Relaxed structures from a DFT study of these cases:
- Fe on Co's site in CoSi (P213)
- Fe on Si's site in CoSi (P213)

They can include metastable forms and reference structures, such as a clean host or a free molecule. Learned potentials proposed many of the starting structures, and made any amorphous part.

A periodic cell (Co107FeSi108, net moment 1.6 μB), relaxed in r2SCAN:
216
Lattice="13.1487 0 0 0 13.1487 0 0 0 13.1487" pbc="T T T"
Fe 0.62 0.62 0.62
Co 5.022 0.638 0.638
Co 9.402 0.636 0.639
Co 0.638 5.022 0.638
Co 5.021 5.021 0.638
Co 9.402 5.023 0.638
Co 0.639 9.402 0.636
Co 5.023 9.402 0.638
Co 9.405 9.404 0.638
Si 1.502 2.878 0.683
Si 5.888 2.877 0.685
Si 10.263 2.878 0.688
Si 1.507 7.26 0.685
Si 5.889 7.259 0.686
Si 10.272 7.26 0.685
Si 1.513 11.638 0.686
Si 5.891 11.641 0.686
Si 10.269 11.642 0.688
Si 2.878 0.683 1.502
Si 7.26 0.685 1.507
Si 11.638 0.686 1.513
Si 2.877 5.068 1.506
Si 7.259 5.069 1.506
Si 11.641 5.073 1.504
Si 2.879 9.449 1.506
Si 7.26 9.45 1.506
Si 11.643 9.448 1.505
Co 3.745 2.828 1.55
Co 8.126 2.83 1.555
Co 12.508 2.821 1.552
Co 3.745 7.212 1.554
Co 8.128 7.212 1.553
Co 12.512 7.213 1.553
Co 3.751 11.59 1.557
Co 8.127 11.594 1.554
Co 12.519 11.594 1.573
Co 1.55 3.745 2.828
Co 5.936 3.745 2.83
Co 10.323 3.745 2.827
Co 1.555 8.126 2.83
Co 5.937 8.126 2.83
Co 10.319 8.127 2.829
Co 1.552 12.508 2.821
Co 5.937 12.511 2.83
Co 10.315 12.51 2.833
Si 0.683 1.502 2.878
Si 5.068 1.506 2.877
Si 9.449 1.506 2.879
Si 0.685 5.888 2.877
Si 5.068 5.888 2.877
Si 9.451 5.889 2.877
Si 0.688 10.263 2.878
Si 5.071 10.269 2.878
Si 9.45 10.27 2.877
Co 2.828 1.55 3.745
Co 7.212 1.554 3.745
Si 3.696 3.696 3.696
Si 8.08 3.698 3.698
Si 12.462 3.697 3.7
Co 2.83 5.936 3.745
Co 7.213 5.936 3.745
Co 11.595 5.937 3.745
Si 3.698 8.08 3.698
Si 8.081 8.08 3.698
Si 12.463 8.079 3.699
Co 2.827 10.323 3.745
Co 7.213 10.318 3.745
Co 11.594 10.32 3.741
Si 3.7 12.462 3.697
Si 8.079 12.463 3.699
Si 12.458 12.468 3.705
Co 11.59 1.557 3.751
Co 0.638 0.638 5.022
Co 5.021 0.638 5.021
Co 9.402 0.638 5.023
Co 0.638 5.021 5.021
Co 5.02 5.02 5.02
Co 9.404 5.021 5.021
Co 0.638 9.402 5.023
Co 5.021 9.404 5.021
Co 9.405 9.404 5.022
Si 1.506 2.877 5.068
Si 5.888 2.877 5.068
Si 10.269 2.878 5.071
Si 1.506 7.259 5.069
Si 5.889 7.259 5.069
Si 10.271 7.26 5.069
Si 1.504 11.641 5.073
Si 5.889 11.642 5.069
Si 10.271 11.642 5.07
Si 2.877 0.685 5.888
Si 7.259 0.686 5.889
Si 11.641 0.686 5.891
Co 3.745 2.83 5.936
Co 8.126 2.83 5.937
Co 12.511 2.83 5.937
Si 2.877 5.068 5.888
Si 7.259 5.069 5.889
Si 11.642 5.069 5.889
Co 3.745 7.213 5.936
Co 8.127 7.212 5.936
Co 12.511 7.212 5.936
Si 2.877 9.451 5.889
Si 7.26 9.451 5.889
Si 11.643 9.451 5.889
Co 3.745 11.595 5.937
Co 8.127 11.595 5.937
Co 12.509 11.596 5.937
Co 1.554 3.745 7.212
Co 5.936 3.745 7.213
Co 10.318 3.745 7.213
Co 1.553 8.128 7.212
Co 5.936 8.127 7.212
Co 10.319 8.128 7.212
Co 1.553 12.512 7.213
Co 5.936 12.511 7.212
Co 10.318 12.51 7.214
Si 0.685 1.507 7.26
Si 5.069 1.506 7.259
Si 9.45 1.506 7.26
Si 0.686 5.889 7.259
Si 5.069 5.889 7.259
Si 9.451 5.889 7.26
Si 0.685 10.272 7.26
Si 5.069 10.271 7.26
Si 9.451 10.272 7.26
Co 2.83 1.555 8.126
Co 7.212 1.553 8.128
Co 11.594 1.554 8.127
Si 3.698 3.698 8.08
Si 8.08 3.698 8.081
Si 12.463 3.699 8.079
Co 2.83 5.937 8.126
Co 7.212 5.936 8.127
Co 11.595 5.937 8.127
Si 3.698 8.081 8.08
Si 8.08 8.08 8.08
Si 12.463 8.081 8.08
Co 2.829 10.319 8.127
Co 7.212 10.319 8.128
Co 11.595 10.32 8.128
Si 3.699 12.463 8.079
Si 8.08 12.463 8.081
Si 12.462 12.464 8.08
Co 0.636 0.639 9.402
Co 5.023 0.638 9.402
Co 9.404 0.638 9.405
Si 1.506 2.879 9.449
Co 0.638 5.023 9.402
Co 5.021 5.021 9.404
Co 9.404 5.022 9.405
Si 1.506 7.26 9.45
Co 0.638 9.405 9.404
Co 5.022 9.405 9.404
Co 9.404 9.404 9.404
Si 1.505 11.643 9.448
Si 5.889 2.877 9.451
Si 10.27 2.877 9.45
Si 5.889 7.26 9.451
Si 10.272 7.26 9.451
Si 5.889 11.643 9.451
Si 10.271 11.643 9.451
Si 2.878 0.688 10.263
Si 7.26 0.685 10.272
Si 11.642 0.688 10.269
Co 3.745 2.827 10.323
Co 8.127 2.829 10.319
Co 12.51 2.833 10.315
Si 2.878 5.071 10.269
Si 7.26 5.069 10.271
Si 11.642 5.07 10.271
Co 3.745 7.213 10.318
Co 8.128 7.212 10.319
Co 12.51 7.214 10.318
Si 2.877 9.45 10.27
Si 7.26 9.451 10.272
Si 11.643 9.451 10.271
Co 3.741 11.594 10.32
Co 8.128 11.595 10.32
Co 12.513 11.595 10.321
Si 0.686 1.513 11.638
Si 5.073 1.504 11.641
Si 9.448 1.505 11.643
Co 5.937 3.745 11.595
Co 10.32 3.741 11.594
Co 1.557 3.751 11.59
Si 0.686 5.891 11.641
Si 5.069 5.889 11.642
Si 9.451 5.889 11.643
Co 1.554 8.127 11.594
Co 5.937 8.127 11.595
Co 10.32 8.128 11.595
Si 0.688 10.269 11.642
Si 5.07 10.271 11.642
Si 9.451 10.271 11.643
Co 1.573 12.519 11.594
Co 5.937 12.509 11.596
Co 10.321 12.513 11.595
Co 2.821 1.552 12.508
Co 7.213 1.553 12.512
Co 11.594 1.573 12.519
Si 3.697 3.7 12.462
Si 8.079 3.699 12.463
Si 12.468 3.705 12.458
Co 2.83 5.937 12.511
Co 7.212 5.936 12.511
Co 11.596 5.937 12.509
Si 3.699 8.079 12.463
Si 8.081 8.08 12.463
Si 12.464 8.08 12.462
Co 2.833 10.315 12.51
Co 7.214 10.318 12.51
Co 11.595 10.321 12.513
Si 3.705 12.458 12.468
Si 8.08 12.462 12.464
Si 12.458 12.458 12.458

A periodic cell (Co108FeSi107, net moment 5.8 μB), relaxed in r2SCAN:
216
Lattice="13.1487 0 0 0 13.1487 0 0 0 13.1487" pbc="T T T"
Co 0.627 0.627 0.627
Co 5.017 0.64 0.632
Co 9.399 0.637 0.636
Co 0.632 5.017 0.64
Co 5.022 5.012 0.639
Co 9.405 5.023 0.637
Co 0.636 9.399 0.637
Co 5.022 9.402 0.64
Co 9.402 9.405 0.639
Si 1.489 2.866 0.664
Si 5.893 2.874 0.677
Si 10.27 2.877 0.681
Si 1.507 7.252 0.69
Si 5.888 7.254 0.693
Si 10.272 7.261 0.685
Si 1.5 11.634 0.68
Si 5.887 11.645 0.688
Si 10.268 11.641 0.685
Si 2.866 0.664 1.489
Si 7.252 0.69 1.507
Si 11.634 0.68 1.5
Co 3.723 2.798 1.503
Co 12.498 2.822 1.542
Si 2.891 5.045 1.541
Si 7.267 5.077 1.502
Si 11.641 5.069 1.505
Si 2.877 9.448 1.505
Si 7.258 9.452 1.508
Si 11.641 9.451 1.505
Co 3.744 11.589 1.549
Co 8.133 2.825 1.551
Co 3.748 7.207 1.56
Co 8.13 7.217 1.554
Co 12.506 7.215 1.552
Co 8.124 11.597 1.556
Co 12.506 11.592 1.551
Co 1.503 3.723 2.798
Co 10.318 3.746 2.828
Co 5.977 3.751 2.818
Co 1.551 8.133 2.825
Co 5.936 8.127 2.831
Co 10.319 8.131 2.829
Co 1.542 12.498 2.822
Co 5.928 12.524 2.831
Co 10.314 12.51 2.829
Si 0.664 1.489 2.866
Si 5.045 1.541 2.891
Si 9.448 1.505 2.877
Si 0.677 5.893 2.874
Si 5.056 5.863 2.901
Si 9.453 5.891 2.878
Si 0.681 10.27 2.877
Si 5.07 10.274 2.877
Si 9.448 10.274 2.877
Co 2.798 1.503 3.723
Co 11.589 1.549 3.744
Co 7.207 1.56 3.748
Fe 3.711 3.711 3.711
Si 8.093 3.698 3.702
Si 12.455 3.693 3.695
Co 7.222 5.943 3.746
Co 11.593 5.94 3.745
Si 3.702 8.093 3.698
Si 8.081 8.085 3.698
Si 12.462 8.082 3.698
Co 2.828 10.318 3.746
Co 7.21 10.323 3.745
Co 11.592 10.319 3.745
Si 3.695 12.455 3.693
Si 8.074 12.47 3.698
Si 12.457 12.46 3.697
Co 2.818 5.977 3.751
Co 0.64 0.632 5.017
Co 5.012 0.639 5.022
Co 9.402 0.64 5.022
Si 1.541 2.891 5.045
Co 0.639 5.022 5.012
Co 9.41 5.023 5.025
Co 0.637 9.405 5.023
Co 5.025 9.41 5.023
Co 9.404 9.408 5.022
Si 5.863 2.901 5.056
Si 10.274 2.877 5.07
Co 5.087 5.087 5.087
Si 1.502 7.267 5.077
Si 5.903 7.277 5.077
Si 10.275 7.264 5.07
Si 1.505 11.641 5.069
Si 5.887 11.648 5.068
Si 10.269 11.645 5.068
Si 2.874 0.677 5.893
Si 7.254 0.693 5.888
Si 11.645 0.688 5.887
Co 8.127 2.831 5.936
Co 12.524 2.831 5.928
Si 2.901 5.056 5.863
Si 7.277 5.077 5.903
Si 11.648 5.068 5.887
Co 3.746 7.222 5.943
Co 8.138 7.222 5.941
Co 12.511 7.214 5.938
Si 2.878 9.453 5.891
Si 7.263 9.457 5.892
Si 11.643 9.453 5.89
Co 3.745 11.593 5.94
Co 8.127 11.6 5.937
Co 12.509 11.596 5.936
Co 3.751 2.818 5.977
Co 1.56 3.748 7.207
Co 5.943 3.746 7.222
Co 10.323 3.745 7.21
Co 1.554 8.13 7.217
Co 5.941 8.138 7.222
Co 10.323 8.131 7.215
Co 1.552 12.506 7.215
Co 5.938 12.511 7.214
Co 10.32 12.513 7.211
Si 0.69 1.507 7.252
Si 5.077 1.502 7.267
Si 9.452 1.508 7.258
Si 0.693 5.888 7.254
Si 5.077 5.903 7.277
Si 9.457 5.892 7.263
Si 0.685 10.272 7.261
Si 5.07 10.275 7.264
Si 9.452 10.275 7.261
Co 2.825 1.551 8.133
Co 7.217 1.554 8.13
Co 11.597 1.556 8.124
Si 3.698 3.702 8.093
Si 8.085 3.698 8.081
Si 12.47 3.698 8.074
Co 2.831 5.936 8.127
Co 7.222 5.941 8.138
Co 11.6 5.937 8.127
Si 3.698 8.081 8.085
Si 8.084 8.084 8.084
Si 12.465 8.08 8.082
Co 2.829 10.319 8.131
Co 7.215 10.323 8.131
Co 11.596 10.32 8.129
Si 3.698 12.462 8.082
Si 8.082 12.465 8.08
Si 12.463 12.464 8.078
Co 0.637 0.636 9.399
Co 5.023 0.637 9.405
Co 9.405 0.639 9.402
Si 1.505 2.877 9.448
Si 10.274 2.877 9.448
Co 0.64 5.022 9.402
Co 5.023 5.025 9.41
Co 9.408 5.022 9.404
Co 0.639 9.402 9.405
Co 5.022 9.404 9.408
Co 9.406 9.406 9.406
Si 5.891 2.878 9.453
Si 1.508 7.258 9.452
Si 5.892 7.263 9.457
Si 10.275 7.261 9.452
Si 1.505 11.641 9.451
Si 5.89 11.643 9.453
Si 10.272 11.643 9.45
Si 2.877 0.681 10.27
Si 7.261 0.685 10.272
Si 11.641 0.685 10.268
Co 3.746 2.828 10.318
Co 8.131 2.829 10.319
Co 12.51 2.829 10.314
Si 2.877 5.07 10.274
Si 7.264 5.07 10.275
Si 11.645 5.068 10.269
Co 3.745 7.21 10.323
Co 8.131 7.215 10.323
Co 12.513 7.211 10.32
Si 2.877 9.448 10.274
Si 7.261 9.452 10.275
Si 11.643 9.45 10.272
Co 3.745 11.592 10.319
Co 8.129 11.596 10.32
Co 12.51 11.594 10.317
Si 0.68 1.5 11.634
Si 5.069 1.505 11.641
Si 9.451 1.505 11.641
Co 1.549 3.744 11.589
Co 5.94 3.745 11.593
Co 10.319 3.745 11.592
Si 0.688 5.887 11.645
Si 5.068 5.887 11.648
Si 9.453 5.89 11.643
Co 1.556 8.124 11.597
Co 5.937 8.127 11.6
Co 10.32 8.129 11.596
Si 0.685 10.268 11.641
Si 5.068 10.269 11.645
Si 9.45 10.272 11.643
Co 1.551 12.506 11.592
Co 5.936 12.509 11.596
Co 10.317 12.51 11.594
Co 2.822 1.542 12.498
Co 7.215 1.552 12.506
Co 11.592 1.551 12.506
Si 3.693 3.695 12.455
Si 8.082 3.698 12.462
Si 12.46 3.697 12.457
Co 2.831 5.928 12.524
Co 7.214 5.938 12.511
Co 11.596 5.936 12.509
Si 3.698 8.074 12.47
Si 8.08 8.082 12.465
Si 12.464 8.078 12.463
Co 2.829 10.314 12.51
Co 7.211 10.32 12.513
Co 11.594 10.317 12.51
Si 3.697 12.457 12.46
Si 8.078 12.463 12.464
Si 12.458 12.458 12.458
